Relaxed structures: P63/mmc Mg(10-10) on P-421c Pd4Se(001)

5 cells of Mg(10-10) on 3 of Pd4Se(001), with [0001] along [100]; the film is strained by +0.4% and +0.4% in the plane and −0.2% along its normal. The learned potential PET-MAD placed the film on the substrate, for up to three pairs of terminations. DFT then relaxed up to 6 Å on each side of the interface, with the rest of the substrate held and the rest of the film rigid, and the same atoms of each slab alone.

The interface (Mg50Pd60Se15), relaxed in r2SCAN+rVV10:
125
Lattice="5.255 0 0 0 15.7651 0 0 0 40.32" pbc="T T F"
Se 2.626 2.629 7.071
Se 2.626 7.884 7.071
Se 2.626 13.139 7.071
Pd 3.776 0.738 8.093
Pd 1.49 4.529 8.094
Pd 3.776 5.993 8.093
Pd 1.49 9.784 8.094
Pd 3.776 11.248 8.093
Pd 1.49 15.04 8.094
Pd 1.197 1.897 8.932
Pd 4.065 3.366 8.928
Pd 1.197 7.152 8.932
Pd 4.065 8.622 8.928
Pd 1.197 12.407 8.932
Pd 4.065 13.877 8.928
Se 0 0.002 9.928
Se 0 5.257 9.928
Se 0 10.512 9.928
Pd 3.296 1.252 10.811
Pd 1.959 4.01 10.812
Pd 3.296 6.507 10.811
Pd 1.959 9.265 10.812
Pd 3.296 11.762 10.811
Pd 1.959 14.52 10.812
Pd 0.676 1.411 11.856
Pd 4.578 3.844 11.858
Pd 0.676 6.666 11.856
Pd 4.578 9.099 11.858
Pd 0.676 11.921 11.856
Pd 4.578 14.354 11.858
Se 2.627 2.627 12.738
Se 2.627 7.883 12.738
Se 2.627 13.138 12.738
Pd 3.845 0.674 13.618
Pd 1.41 4.581 13.618
Pd 3.845 5.929 13.618
Pd 1.41 9.836 13.618
Pd 3.845 11.184 13.618
Pd 1.41 15.091 13.618
Pd 1.218 1.953 14.697
Pd 4.037 3.302 14.697
Pd 1.218 7.208 14.697
Pd 4.037 8.557 14.697
Pd 1.218 12.463 14.697
Pd 4.037 13.812 14.697
Se 5.23 5.254 15.553
Se 0 10.504 15.554
Se 0.022 15.757 15.565
Pd 3.362 1.256 16.434
Pd 1.91 4.028 16.461
Pd 3.247 6.453 16.463
Pd 1.917 9.283 16.456
Pd 3.338 11.72 16.461
Pd 2.028 14.574 16.462
Pd 0.783 1.384 17.492
Pd 4.533 3.841 17.5
Pd 0.553 6.638 17.503
Pd 4.511 9.144 17.514
Pd 0.738 11.85 17.506
Pd 4.735 14.332 17.524
Se 2.505 7.839 18.37
Se 2.746 13.176 18.36
Se 2.59 2.68 18.451
Pd 4.039 0.724 19.152
Pd 1.178 4.569 19.376
Pd 1.221 9.736 19.468
Pd 3.637 5.893 19.571
Pd 3.986 11.364 19.564
Pd 1.656 15.071 19.622
Pd 0.804 7.14 20.22
Pd 3.909 8.755 20.199
Pd 1.268 12.306 20.173
Pd 4.172 3.291 20.327
Pd 4.421 14.043 20.298
Pd 1.106 1.837 20.416
Mg 3.094 0.809 21.522
Mg 2.56 10.464 21.62
Mg 2.31 4.125 21.672
Mg 2.694 7.192 21.831
Mg 5.038 5.489 21.913
Mg 2.582 13.583 21.894
Mg 0.376 15.384 22.134
Mg 0.103 8.776 22.316
Mg 5.106 12.053 22.267
Mg 5.226 2.572 22.669
Mg 2.642 2.496 24.382
Mg 2.666 5.618 24.367
Mg 2.69 8.845 24.381
Mg 2.665 11.952 24.414
Mg 2.736 15.186 24.385
Mg 0.045 7.233 25.127
Mg 0.052 10.401 25.149
Mg 0.077 13.574 25.128
Mg 0.048 4.117 25.25
Mg 0.05 0.937 25.252
Mg 2.678 0.941 27.085
Mg 2.678 4.094 27.085
Mg 2.678 7.247 27.085
Mg 2.678 10.4 27.085
Mg 2.678 13.553 27.085
Mg 0.051 2.518 27.991
Mg 0.051 5.671 27.991
Mg 0.051 8.824 27.991
Mg 0.051 11.977 27.991
Mg 0.051 15.13 27.991
Mg 2.682 2.518 29.846
Mg 2.682 5.671 29.846
Mg 2.682 8.824 29.846
Mg 2.682 11.977 29.846
Mg 2.682 15.13 29.846
Mg 0.054 0.941 30.687
Mg 0.054 4.094 30.687
Mg 0.054 7.247 30.687
Mg 0.054 10.4 30.687
Mg 0.054 13.553 30.687
Mg 2.684 0.938 32.62
Mg 2.684 4.091 32.62
Mg 2.684 7.244 32.62
Mg 2.684 10.397 32.62
Mg 2.684 13.55 32.62
Mg 0.057 2.515 33.368
Mg 0.057 5.668 33.368
Mg 0.057 8.821 33.368
Mg 0.057 11.974 33.368
Mg 0.057 15.127 33.368

The strained slab of P63/mmc Mg(10-10) alone (Mg50), relaxed in r2SCAN+rVV10:
50
Lattice="5.255 0 0 0 15.7651 0 0 0 25.6" pbc="T T F"
Mg 2.672 0.933 6.976
Mg 2.679 4.089 6.975
Mg 2.678 7.24 6.978
Mg 2.676 10.395 6.979
Mg 2.671 13.544 6.975
Mg 0.046 2.51 7.713
Mg 0.051 5.663 7.713
Mg 0.05 8.818 7.717
Mg 0.05 11.973 7.716
Mg 0.045 15.123 7.715
Mg 2.676 2.513 9.654
Mg 2.674 5.666 9.655
Mg 2.677 8.819 9.657
Mg 2.679 11.972 9.657
Mg 2.673 15.123 9.654
Mg 0.046 0.935 10.488
Mg 0.048 4.086 10.488
Mg 0.047 7.242 10.488
Mg 0.048 10.395 10.489
Mg 0.047 13.549 10.487
Mg 2.671 0.934 12.343
Mg 2.671 4.087 12.343
Mg 2.671 7.24 12.343
Mg 2.671 10.393 12.343
Mg 2.671 13.546 12.343
Mg 0.044 2.51 13.248
Mg 0.044 5.663 13.248
Mg 0.044 8.816 13.248
Mg 0.044 11.97 13.248
Mg 0.044 15.123 13.248
Mg 2.675 2.511 15.103
Mg 2.675 5.664 15.103
Mg 2.675 8.817 15.103
Mg 2.675 11.97 15.103
Mg 2.675 15.123 15.103
Mg 0.047 0.934 15.944
Mg 0.047 4.087 15.944
Mg 0.047 7.24 15.944
Mg 0.047 10.393 15.944
Mg 0.047 13.546 15.944
Mg 2.677 0.931 17.878
Mg 2.677 4.084 17.878
Mg 2.677 7.237 17.878
Mg 2.677 10.39 17.878
Mg 2.677 13.543 17.878
Mg 0.05 2.508 18.625
Mg 0.05 5.661 18.625
Mg 0.05 8.814 18.625
Mg 0.05 11.967 18.625
Mg 0.05 15.12 18.625

The interface (Mg50Pd60Se15), relaxed in r2SCAN+rVV10:
125
Lattice="5.255 0 0 0 15.7651 0 0 0 40.32" pbc="T T F"
Pd 1.288 2.043 7.2
Pd 3.991 3.22 7.212
Pd 1.288 7.298 7.2
Pd 3.991 8.475 7.212
Pd 1.288 12.553 7.2
Pd 3.991 13.73 7.212
Se 0.007 0.009 7.525
Se 0.007 5.264 7.525
Se 0.007 10.519 7.525
Pd 3.426 1.086 8.713
Pd 1.832 4.169 8.716
Pd 3.426 6.341 8.713
Pd 1.832 9.424 8.716
Pd 3.426 11.596 8.713
Pd 1.832 14.679 8.716
Pd 0.707 1.38 9.784
Pd 4.55 3.876 9.794
Pd 0.707 6.635 9.784
Pd 4.55 9.131 9.794
Pd 0.707 11.89 9.784
Pd 4.55 14.386 9.794
Se 2.628 2.626 10.585
Se 2.628 7.881 10.585
Se 2.628 13.136 10.585
Pd 3.842 0.697 11.544
Pd 1.421 4.564 11.546
Pd 3.842 5.952 11.544
Pd 1.421 9.819 11.546
Pd 3.842 11.207 11.544
Pd 1.421 15.074 11.546
Pd 1.218 1.953 12.584
Pd 4.037 3.302 12.584
Pd 1.218 7.208 12.584
Pd 4.037 8.557 12.584
Pd 1.218 12.463 12.584
Pd 4.037 13.812 12.584
Se 0 0 13.464
Se 0 5.255 13.464
Se 0 10.51 13.464
Pd 3.302 1.218 14.344
Pd 1.953 4.037 14.344
Pd 3.302 6.473 14.344
Pd 1.953 9.292 14.344
Pd 3.302 11.728 14.344
Pd 1.953 14.547 14.344
Pd 0.653 1.441 15.417
Pd 4.566 3.895 15.44
Pd 0.684 11.861 15.436
Pd 4.594 14.32 15.4
Pd 0.679 6.654 15.466
Pd 4.576 9.105 15.452
Se 2.604 2.627 16.247
Se 2.64 13.131 16.249
Se 2.62 7.888 16.295
Pd 3.826 0.675 17.125
Pd 1.409 15.082 17.118
Pd 1.428 4.546 17.22
Pd 3.817 5.993 17.239
Pd 3.819 11.207 17.217
Pd 1.42 9.762 17.264
Pd 4.019 3.252 18.185
Pd 1.221 12.47 18.17
Pd 4.055 13.802 18.237
Pd 1.227 1.963 18.291
Pd 4.055 8.572 18.301
Pd 1.244 7.18 18.365
Se 5.242 0.003 19.047
Se 5.197 5.171 19.095
Se 0.018 10.586 19.138
Pd 1.947 14.51 19.927
Pd 3.283 1.2 20.01
Pd 2.216 3.845 20.248
Pd 3.13 11.971 20.168
Pd 3.363 6.685 20.295
Pd 2.028 9.146 20.273
Mg 5.044 3.009 20.806
Mg 0.32 12.677 20.881
Mg 4.728 9.097 21.121
Mg 0.724 6.362 21.166
Mg 0.133 0.003 21.636
Mg 2.872 13.923 22.217
Mg 2.514 1.957 22.299
Mg 3.102 4.976 22.378
Mg 2.462 10.858 22.352
Mg 2.6 7.922 22.558
Mg 0.315 4.656 24.046
Mg 5.178 10.952 24.057
Mg 0.09 14.071 24.144
Mg 0.044 1.585 24.184
Mg 0.011 7.797 24.161
Mg 2.691 15.728 24.961
Mg 2.783 3.155 25.135
Mg 2.651 12.55 25.096
Mg 2.726 6.277 25.179
Mg 2.641 9.432 25.175
Mg 0.07 3.104 26.957
Mg 0.07 6.257 26.957
Mg 0.07 9.41 26.957
Mg 0.07 12.563 26.957
Mg 0.07 15.716 26.957
Mg 2.698 1.528 27.862
Mg 2.698 4.681 27.862
Mg 2.698 7.834 27.862
Mg 2.698 10.987 27.862
Mg 2.698 14.14 27.862
Mg 0.074 1.528 29.717
Mg 0.074 4.681 29.717
Mg 0.074 7.834 29.717
Mg 0.074 10.987 29.717
Mg 0.074 14.14 29.717
Mg 2.701 3.104 30.558
Mg 2.701 6.257 30.558
Mg 2.701 9.41 30.558
Mg 2.701 12.563 30.558
Mg 2.701 15.716 30.558
Mg 0.076 3.101 32.492
Mg 0.076 6.254 32.492
Mg 0.076 9.407 32.492
Mg 0.076 12.56 32.492
Mg 0.076 15.713 32.492
Mg 2.704 1.526 33.239
Mg 2.704 4.678 33.239
Mg 2.704 7.832 33.239
Mg 2.704 10.985 33.239
Mg 2.704 14.138 33.239

The interface (Mg50Pd60Se15), relaxed in r2SCAN+rVV10:
125
Lattice="5.255 0 0 0 15.7651 0 0 0 40.32" pbc="T T F"
Pd 1.543 4.438 7.249
Pd 1.543 9.693 7.249
Pd 1.543 14.948 7.249
Pd 3.71 0.812 7.253
Pd 3.71 6.067 7.253
Pd 3.71 11.322 7.253
Pd 1.262 1.92 8.084
Pd 3.99 3.332 8.083
Pd 1.262 7.175 8.084
Pd 3.99 8.587 8.083
Pd 1.262 12.43 8.084
Pd 3.99 13.842 8.083
Se 5.255 5.252 8.909
Se 5.255 10.507 8.909
Se 5.255 15.762 8.909
Pd 3.305 1.255 9.908
Pd 1.95 4.004 9.908
Pd 3.305 6.51 9.908
Pd 1.95 9.259 9.908
Pd 3.305 11.765 9.908
Pd 1.95 14.514 9.908
Pd 0.676 1.39 10.937
Pd 4.578 3.865 10.94
Pd 0.676 6.645 10.937
Pd 4.578 9.12 10.94
Pd 0.676 11.9 10.937
Pd 4.578 14.375 10.94
Se 2.627 2.626 11.835
Se 2.627 7.881 11.835
Se 2.627 13.136 11.835
Pd 3.845 0.674 12.693
Pd 1.41 4.581 12.693
Pd 3.845 5.929 12.693
Pd 1.41 9.836 12.693
Pd 3.845 11.184 12.693
Pd 1.41 15.091 12.693
Pd 1.218 1.953 13.771
Pd 4.037 3.302 13.771
Pd 1.218 7.208 13.771
Pd 4.037 8.557 13.771
Pd 1.218 12.463 13.771
Pd 4.037 13.812 13.771
Se 0 0 14.652
Se 0 5.255 14.652
Se 0 10.51 14.652
Pd 3.301 1.184 15.49
Pd 1.955 4.062 15.471
Pd 3.297 6.478 15.514
Pd 1.947 9.323 15.516
Pd 3.334 11.748 15.547
Pd 1.948 14.546 15.518
Pd 0.661 1.374 16.598
Pd 4.587 3.882 16.614
Pd 0.632 6.731 16.575
Pd 0.725 11.924 16.603
Pd 4.551 9.195 16.684
Pd 4.631 14.383 16.692
Se 2.621 2.631 17.339
Se 2.613 7.892 17.427
Se 2.644 13.241 17.465
Pd 1.445 4.627 18.296
Pd 3.834 0.723 18.41
Pd 3.806 6.041 18.427
Pd 1.472 9.802 18.404
Pd 3.848 11.391 18.451
Pd 1.467 15.08 18.559
Pd 1.16 2.163 19.333
Pd 3.918 3.252 19.413
Pd 1.116 7.228 19.416
Pd 1.21 12.484 19.406
Pd 3.903 8.575 19.574
Pd 4.072 13.872 19.799
Se 5.183 5.167 20.277
Se 0.001 10.503 20.299
Se 0.069 0.27 20.396
Mg 2.593 10.735 20.864
Mg 2.778 1.298 21.043
Mg 2.433 4.611 20.983
Mg 1.969 14.072 21.284
Mg 2.472 7.664 21.532
Mg 5.215 2.83 21.938
Mg 4.889 12.37 22.121
Mg 4.982 9.115 22.414
Mg 5.098 6.176 22.556
Mg 4.534 15.201 22.619
Mg 2.423 2.937 23.892
Mg 2.322 12.413 23.99
Mg 2.436 6.038 24.131
Mg 2.349 9.307 24.11
Mg 2.091 15.593 24.099
Mg 4.895 1.361 24.99
Mg 5.025 4.434 25.019
Mg 4.964 10.83 25.018
Mg 4.991 7.678 25.11
Mg 4.933 13.886 25.131
Mg 2.338 1.353 26.868
Mg 2.338 4.505 26.868
Mg 2.338 7.659 26.868
Mg 2.338 10.812 26.868
Mg 2.338 13.965 26.868
Mg 4.965 2.929 27.773
Mg 4.965 6.082 27.773
Mg 4.965 9.235 27.773
Mg 4.965 12.388 27.773
Mg 4.965 15.541 27.773
Mg 2.342 2.929 29.628
Mg 2.342 6.082 29.628
Mg 2.342 9.235 29.628
Mg 2.342 12.388 29.628
Mg 2.342 15.541 29.628
Mg 4.969 1.352 30.469
Mg 4.969 4.505 30.469
Mg 4.969 7.658 30.469
Mg 4.969 10.811 30.469
Mg 4.969 13.964 30.469
Mg 2.343 1.349 32.403
Mg 2.343 4.503 32.403
Mg 2.343 7.655 32.403
Mg 2.343 10.809 32.403
Mg 2.343 13.961 32.403
Mg 4.972 2.927 33.15
Mg 4.972 6.08 33.15
Mg 4.972 9.233 33.15
Mg 4.972 12.386 33.15
Mg 4.972 15.539 33.15
